Relaxed point defects in FeRhSi2 (P21)

Each is one defect in a periodic cell, named by the atoms that it adds and removes. Nearby atoms may have rearranged, and its site needn't be the most stable one. Unless it was free, the lattice is the bulk crystal's, which may come from another functional.

One Fe vacancy (Fe23Rh24Si48, net moment 2.8 μB), relaxed in r2SCAN:
95
Lattice="0.044 4.5721 -9.2042 -9.2303 4.5721 0.0117 0 13.7162 0" pbc="T T T"
Si -1.479 5.276 -8.811
Si -6.103 9.847 -8.772
Si -1.469 9.843 -8.794
Si -6.084 14.419 -8.794
Si -1.484 14.425 -8.799
Si -6.076 19.006 -8.789
Fe -5.197 7.494 -8.68
Fe -0.58 7.47 -8.697
Fe -5.196 12.048 -8.688
Fe -0.577 12.05 -8.689
Fe -5.184 16.618 -8.69
Fe -0.58 16.621 -8.696
Rh -7.574 8.519 -7.368
Rh -2.897 8.505 -7.416
Rh -7.526 13.099 -7.431
Rh -2.912 13.09 -7.426
Rh -7.522 17.665 -7.434
Rh -2.896 17.674 -7.424
Si -3.893 6.138 -7.329
Si -8.534 10.679 -7.33
Si -3.898 10.694 -7.341
Si -8.516 15.271 -7.325
Si -3.89 15.28 -7.329
Si -8.526 19.839 -7.328
Si -5.294 8.424 -6.451
Si -5.276 12.984 -6.459
Si -0.657 12.981 -6.463
Si -5.272 17.562 -6.472
Si -0.61 3.883 -6.361
Rh -1.594 6.188 -6.36
Si -0.64 8.384 -6.437
Rh -1.646 10.798 -6.368
Rh -6.259 15.385 -6.372
Rh -1.642 15.376 -6.372
Rh -6.268 19.953 -6.369
Rh -6.301 10.817 -6.337
Fe -3.986 5.188 -5.122
Fe -3.97 9.765 -5.129
Fe -8.576 14.345 -5.104
Fe -3.979 14.346 -5.108
Fe -8.586 18.912 -5.109
Si -7.766 7.593 -5.042
Si -3.057 7.558 -5.014
Si -3.082 12.139 -5.004
Si -7.712 12.15 -4.983
Si -7.705 16.715 -4.999
Si -3.06 16.716 -5.006
Si -1.341 5.217 -4.224
Si -6.13 5.289 -4.198
Si -1.464 9.835 -4.196
Si -6.066 9.851 -4.188
Si -6.123 14.425 -4.199
Si -1.484 14.426 -4.199
Fe -0.625 2.938 -4.119
Fe -0.579 7.449 -4.071
Fe -5.202 7.472 -4.09
Fe -5.216 12.067 -4.082
Fe -0.602 12.051 -4.091
Fe -5.212 16.631 -4.091
Rh -7.545 8.544 -2.874
Rh -2.925 3.965 -2.839
Rh -2.925 8.518 -2.839
Rh -7.548 13.106 -2.806
Rh -2.926 13.099 -2.83
Rh -7.548 17.669 -2.82
Si -8.532 6.145 -2.749
Si -3.911 6.129 -2.739
Si -8.536 10.702 -2.722
Si -3.918 10.699 -2.744
Si -8.534 15.285 -2.722
Si -3.915 15.281 -2.739
Si -5.287 3.851 -1.866
Si -0.67 3.857 -1.901
Si -5.297 8.409 -1.868
Si -0.68 8.416 -1.867
Si -5.288 12.988 -1.86
Si -0.678 12.986 -1.872
Rh -6.288 6.234 -1.763
Rh -1.671 6.239 -1.754
Rh -6.28 10.802 -1.767
Rh -1.672 10.805 -1.776
Rh -6.275 15.386 -1.762
Rh -1.656 15.392 -1.787
Fe -8.61 5.181 -0.502
Fe -3.998 5.193 -0.505
Fe -8.611 9.752 -0.513
Fe -3.994 9.759 -0.512
Fe -8.618 14.349 -0.498
Fe -3.988 14.341 -0.512
Si -3.102 2.996 -0.399
Si -7.72 7.557 -0.394
Si -3.1 7.565 -0.398
Si -7.725 12.138 -0.403
Si -3.087 12.144 -0.394
Si -7.696 16.716 -0.376
